Relaxed surfaces of AgAcO2 (R-3m)

Miller indices refer to the conventional cell with roughly a = 4.0 Å, c = 18.4 Å. A slab's termination, or an adsorbate's site, needn't be the most stable one. Unless it was free, the lattice is the bulk crystal's, which may come from another functional.

A (01-12) slab (5 Ac, 5 Ag and 10 O atoms), relaxed in r2SCAN:
20
Lattice="3.9913 0 0 0 6.5711 0 0 0 30.1749" pbc="T T F"
O 0 2.153 8.194
Ac 1.996 0.902 8.673
Ag 0 4.065 8.827
O 0 6.027 9.357
O 1.996 1.046 11.093
Ag 1.996 2.968 11.791
Ac 0 6.225 11.848
O 1.996 4.856 12.561
O 0 6.389 14.38
Ag 0 1.722 15.087
Ac 1.996 5.008 15.087
O 0 3.627 15.795
O 1.996 5.16 17.614
Ac 0 3.791 18.327
Ag 1.996 0.476 18.384
O 1.996 2.399 19.082
O 0 3.988 20.818
Ag 0 5.951 21.348
Ac 1.996 2.542 21.502
O 0 1.291 21.981
